Relaxed structures: Fm-3m MgO(100) on R-3m Cs2O(0001)

9 cells of MgO(100) on 5 of Cs2O(0001), with [001] along [1-210]; the film is strained by −0.7% and −4.5% in the plane and +1.8% along its normal. The learned potential PET-MAD placed the film on the substrate, for up to three pairs of terminations. DFT then relaxed up to 6 Å on each side of the interface, with the rest of the substrate held and the rest of the film rigid, and the same atoms of each slab alone.

The interface (30 Cs, 81 Mg and 96 O atoms), relaxed in r2SCAN+rVV10:
207
Lattice="4.1547 0 0 -2.0773 17.9902 0 0 0 50.4" pbc="T T F"
Cs 0.005 0.002 6.741
Cs 2.083 3.6 6.741
Cs 0.006 7.198 6.741
Cs 2.083 10.796 6.741
Cs 0.005 14.394 6.741
O -0.001 2.414 8.292
O 2.076 6.012 8.292
O -0.001 9.61 8.292
O 2.076 13.208 8.292
O -0.001 16.806 8.292
Cs 2.085 1.201 9.758
Cs 0.007 4.799 9.758
Cs 2.085 8.397 9.758
Cs 0.007 11.995 9.758
Cs 2.085 15.593 9.758
Cs 0 2.399 13.073
Cs 2.077 5.997 13.073
Cs 0 9.595 13.073
Cs 2.077 13.193 13.073
Cs 0 16.791 13.073
O 2.077 1.199 14.59
O 0 4.797 14.59
O 2.077 8.395 14.59
O 0 11.993 14.59
O 2.077 15.591 14.59
Cs 0 0 16.107
Cs 2.077 3.598 16.107
Cs 0 7.196 16.107
Cs 2.077 10.794 16.107
Cs 0 14.392 16.107
Cs 2.073 15.591 19.748
Cs 2.078 1.198 19.786
Cs 0.002 4.782 19.789
Cs 2.079 8.379 19.788
Cs -0.002 11.964 19.764
O -0.004 14.375 21.237
O 2.082 3.591 21.307
O 0.001 7.177 21.297
O 2.077 10.788 21.302
O 2.074 17.986 21.301
Cs 0.006 2.391 22.825
Cs 2.077 5.987 22.834
Cs 0.002 9.588 22.817
Cs 2.074 13.197 22.79
Cs -0.008 16.772 22.802
O 0.012 1.93 26.401
Mg 2.09 1.931 26.434
Mg 0.012 3.931 26.436
O 2.09 3.929 26.397
O 0.012 5.929 26.401
Mg 2.09 5.928 26.441
Mg 0.012 7.925 26.434
O 2.09 7.927 26.396
O 0.012 9.926 26.4
Mg 2.09 9.926 26.435
Mg 0.012 11.926 26.433
O 2.09 11.925 26.395
O 0.012 13.924 26.398
Mg 2.09 13.926 26.437
Mg 0.013 15.921 26.438
O 2.09 15.923 26.399
Mg -2.065 17.921 26.435
O 0.012 17.921 26.395
Mg 0.012 1.93 28.556
O 2.09 1.93 28.562
O 0.012 3.93 28.561
Mg 2.09 3.929 28.557
Mg 0.012 5.928 28.558
O 2.09 5.928 28.562
O 0.012 7.927 28.561
Mg 2.09 7.928 28.557
Mg 0.012 9.926 28.556
O 2.09 9.926 28.561
O 0.012 11.925 28.561
Mg 2.09 11.925 28.556
Mg 0.013 13.923 28.558
O 2.09 13.924 28.561
O 0.012 15.923 28.561
Mg 2.09 15.923 28.558
O -2.065 17.922 28.561
Mg 0.012 17.922 28.556
O 0.012 1.93 30.697
Mg 2.09 1.93 30.699
Mg 0.012 3.929 30.699
O 2.09 3.929 30.697
O 0.013 5.928 30.698
Mg 2.09 5.928 30.699
Mg 0.012 7.927 30.699
O 2.09 7.927 30.697
O 0.012 9.926 30.697
Mg 2.09 9.926 30.699
Mg 0.012 11.925 30.699
O 2.09 11.925 30.697
O 0.012 13.924 30.697
Mg 2.09 13.924 30.699
Mg 0.012 15.923 30.699
O 2.09 15.923 30.697
Mg -2.065 17.922 30.699
O 0.013 17.922 30.697
Mg 0.012 1.93 32.835
O 2.09 1.93 32.835
O 0.012 3.929 32.835
Mg 2.09 3.929 32.835
Mg 0.012 5.928 32.835
O 2.09 5.928 32.835
O 0.012 7.927 32.835
Mg 2.09 7.927 32.835
Mg 0.012 9.926 32.835
O 2.09 9.926 32.835
O 0.012 11.925 32.835
Mg 2.09 11.925 32.835
Mg 0.012 13.924 32.835
O 2.09 13.924 32.835
O 0.012 15.923 32.835
Mg 2.09 15.923 32.835
O -2.065 17.922 32.835
Mg 0.012 17.922 32.835
O 0.012 1.93 34.964
Mg 2.09 1.93 34.964
Mg 0.012 3.929 34.964
O 2.09 3.929 34.964
O 0.012 5.928 34.964
Mg 2.09 5.928 34.964
Mg 0.012 7.927 34.964
O 2.09 7.927 34.964
O 0.012 9.926 34.964
Mg 2.09 9.926 34.964
Mg 0.012 11.925 34.964
O 2.09 11.925 34.964
O 0.012 13.924 34.964
Mg 2.09 13.924 34.964
Mg 0.012 15.923 34.964
O 2.09 15.923 34.964
Mg -2.065 17.922 34.964
O 0.012 17.922 34.964
Mg 0.012 1.93 37.094
O 2.09 1.93 37.094
O 0.012 3.929 37.094
Mg 2.09 3.929 37.094
Mg 0.012 5.928 37.094
O 2.09 5.928 37.094
O 0.012 7.927 37.094
Mg 2.09 7.927 37.094
Mg 0.012 9.926 37.094
O 2.09 9.926 37.094
O 0.012 11.925 37.094
Mg 2.09 11.925 37.094
Mg 0.012 13.924 37.094
O 2.09 13.924 37.094
O 0.012 15.923 37.094
Mg 2.09 15.923 37.094
O -2.065 17.922 37.094
Mg 0.012 17.922 37.094
O 0.011 1.929 39.206
Mg 2.088 1.929 39.226
Mg 0.011 3.928 39.226
O 2.089 3.928 39.206
O 0.011 5.927 39.206
Mg 2.088 5.927 39.226
Mg 0.011 7.926 39.226
O 2.089 7.926 39.206
O 0.011 9.925 39.206
Mg 2.088 9.924 39.226
Mg 0.011 11.923 39.226
O 2.089 11.924 39.206
O 0.011 13.922 39.206
Mg 2.088 13.922 39.226
Mg 0.011 15.921 39.226
O 2.089 15.921 39.206
Mg -2.066 17.92 39.226
O 0.011 17.92 39.206
O 2.088 1.928 41.331
O 0.011 3.927 41.331
O 2.088 5.926 41.331
O 0.011 7.925 41.331
O 2.088 9.923 41.331
O 0.011 11.922 41.331
O 2.088 13.921 41.331
O 0.011 15.92 41.331
O -2.067 17.919 41.331
Mg 0.011 1.927 41.35
Mg 2.089 3.926 41.35
Mg 0.011 5.925 41.35
Mg 2.089 7.924 41.35
Mg 0.011 9.923 41.35
Mg 2.089 11.922 41.35
Mg 0.012 13.921 41.35
Mg 2.089 15.92 41.35
Mg 0.011 17.919 41.35
O 0.011 1.927 43.483
Mg 2.089 1.927 43.472
Mg 0.011 3.926 43.472
O 2.089 3.926 43.483
O 0.011 5.925 43.483
Mg 2.089 5.925 43.472
Mg 0.011 7.923 43.472
O 2.089 7.924 43.483
O 0.011 9.923 43.483
Mg 2.089 9.922 43.472
Mg 0.011 11.921 43.472
O 2.089 11.922 43.483
O 0.011 13.921 43.483
Mg 2.089 13.92 43.472
Mg 0.011 15.919 43.472
O 2.089 15.919 43.483
Mg -2.066 17.918 43.472
O 0.011 17.918 43.483

The strained slab of Fm-3m MgO(100) alone (81 Mg and 81 O atoms), relaxed in r2SCAN+rVV10:
162
Lattice="4.1547 0 0 -2.0773 17.9902 0 0 0 30.24" pbc="T T F"
O 0.014 1.934 6.56
Mg 2.091 1.934 6.598
Mg 0.014 3.933 6.598
O 2.091 3.933 6.56
O 0.013 5.932 6.56
Mg 2.091 5.932 6.598
Mg 0.014 7.931 6.598
O 2.091 7.931 6.56
O 0.013 9.93 6.56
Mg 2.091 9.93 6.598
Mg 0.013 11.929 6.598
O 2.091 11.929 6.56
O 0.014 13.928 6.56
Mg 2.091 13.928 6.598
Mg 0.013 15.927 6.598
O 2.091 15.927 6.56
Mg -2.064 17.925 6.598
O 0.013 17.925 6.56
Mg 0.014 1.934 8.715
O 2.091 1.934 8.721
O 0.014 3.933 8.721
Mg 2.091 3.933 8.715
Mg 0.014 5.932 8.715
O 2.091 5.932 8.721
O 0.014 7.931 8.721
Mg 2.091 7.931 8.715
Mg 0.014 9.93 8.715
O 2.091 9.93 8.721
O 0.014 11.929 8.721
Mg 2.091 11.929 8.715
Mg 0.014 13.928 8.715
O 2.091 13.928 8.721
O 0.014 15.927 8.721
Mg 2.091 15.927 8.715
O -2.064 17.925 8.721
Mg 0.014 17.925 8.715
O 0.014 1.934 10.855
Mg 2.091 1.934 10.855
Mg 0.014 3.933 10.855
O 2.091 3.933 10.855
O 0.014 5.932 10.855
Mg 2.091 5.932 10.855
Mg 0.014 7.931 10.855
O 2.091 7.931 10.855
O 0.014 9.93 10.855
Mg 2.091 9.93 10.855
Mg 0.014 11.929 10.855
O 2.091 11.929 10.855
O 0.014 13.928 10.855
Mg 2.091 13.928 10.855
Mg 0.014 15.927 10.855
O 2.091 15.927 10.855
Mg -2.064 17.926 10.855
O 0.014 17.926 10.855
Mg 0.014 1.935 12.991
O 2.091 1.935 12.991
O 0.014 3.933 12.991
Mg 2.091 3.933 12.991
Mg 0.014 5.932 12.991
O 2.091 5.932 12.991
O 0.014 7.931 12.991
Mg 2.091 7.931 12.991
Mg 0.014 9.93 12.991
O 2.091 9.93 12.991
O 0.014 11.929 12.991
Mg 2.091 11.929 12.991
Mg 0.014 13.928 12.991
O 2.091 13.928 12.991
O 0.014 15.927 12.991
Mg 2.091 15.927 12.991
O -2.064 17.926 12.991
Mg 0.014 17.926 12.991
O 0.014 1.935 15.12
Mg 2.091 1.935 15.12
Mg 0.014 3.933 15.12
O 2.091 3.933 15.12
O 0.014 5.932 15.12
Mg 2.091 5.932 15.12
Mg 0.014 7.931 15.12
O 2.091 7.931 15.12
O 0.014 9.93 15.12
Mg 2.091 9.93 15.12
Mg 0.014 11.929 15.12
O 2.091 11.929 15.12
O 0.014 13.928 15.12
Mg 2.091 13.928 15.12
Mg 0.014 15.927 15.12
O 2.091 15.927 15.12
Mg -2.064 17.926 15.12
O 0.014 17.926 15.12
Mg 0.014 1.935 17.249
O 2.091 1.935 17.249
O 0.014 3.933 17.249
Mg 2.091 3.933 17.249
Mg 0.014 5.932 17.249
O 2.091 5.932 17.249
O 0.014 7.931 17.249
Mg 2.091 7.931 17.249
Mg 0.014 9.93 17.249
O 2.091 9.93 17.249
O 0.014 11.929 17.249
Mg 2.091 11.929 17.249
Mg 0.014 13.928 17.249
O 2.091 13.928 17.249
O 0.014 15.927 17.249
Mg 2.091 15.927 17.249
O -2.064 17.926 17.249
Mg 0.014 17.926 17.249
O 0.013 1.933 19.362
Mg 2.09 1.933 19.381
Mg 0.012 3.932 19.381
O 2.09 3.932 19.362
O 0.013 5.931 19.362
Mg 2.09 5.931 19.381
Mg 0.012 7.93 19.381
O 2.09 7.93 19.362
O 0.013 9.929 19.362
Mg 2.09 9.929 19.381
Mg 0.012 11.928 19.381
O 2.09 11.928 19.362
O 0.013 13.927 19.362
Mg 2.09 13.926 19.381
Mg 0.012 15.925 19.381
O 2.09 15.926 19.362
Mg -2.065 17.924 19.381
O 0.013 17.924 19.362
Mg 0.013 1.932 21.506
O 2.089 1.932 21.486
O 0.012 3.931 21.486
Mg 2.09 3.93 21.506
Mg 0.013 5.929 21.506
O 2.089 5.93 21.486
O 0.012 7.929 21.486
Mg 2.09 7.928 21.506
Mg 0.013 9.927 21.506
O 2.089 9.928 21.486
O 0.012 11.927 21.486
Mg 2.09 11.926 21.506
Mg 0.013 13.925 21.506
O 2.089 13.925 21.486
O 0.012 15.924 21.486
Mg 2.09 15.924 21.506
O -2.065 17.923 21.486
Mg 0.013 17.923 21.506
O 0.013 1.931 23.638
Mg 2.09 1.931 23.627
Mg 0.013 3.93 23.627
O 2.09 3.93 23.638
O 0.013 5.929 23.638
Mg 2.09 5.929 23.627
Mg 0.013 7.928 23.627
O 2.09 7.928 23.638
O 0.013 9.927 23.638
Mg 2.09 9.927 23.627
Mg 0.013 11.925 23.627
O 2.09 11.926 23.638
O 0.013 13.925 23.638
Mg 2.09 13.924 23.627
Mg 0.013 15.923 23.627
O 2.09 15.924 23.638
Mg -2.065 17.922 23.627
O 0.013 17.922 23.638
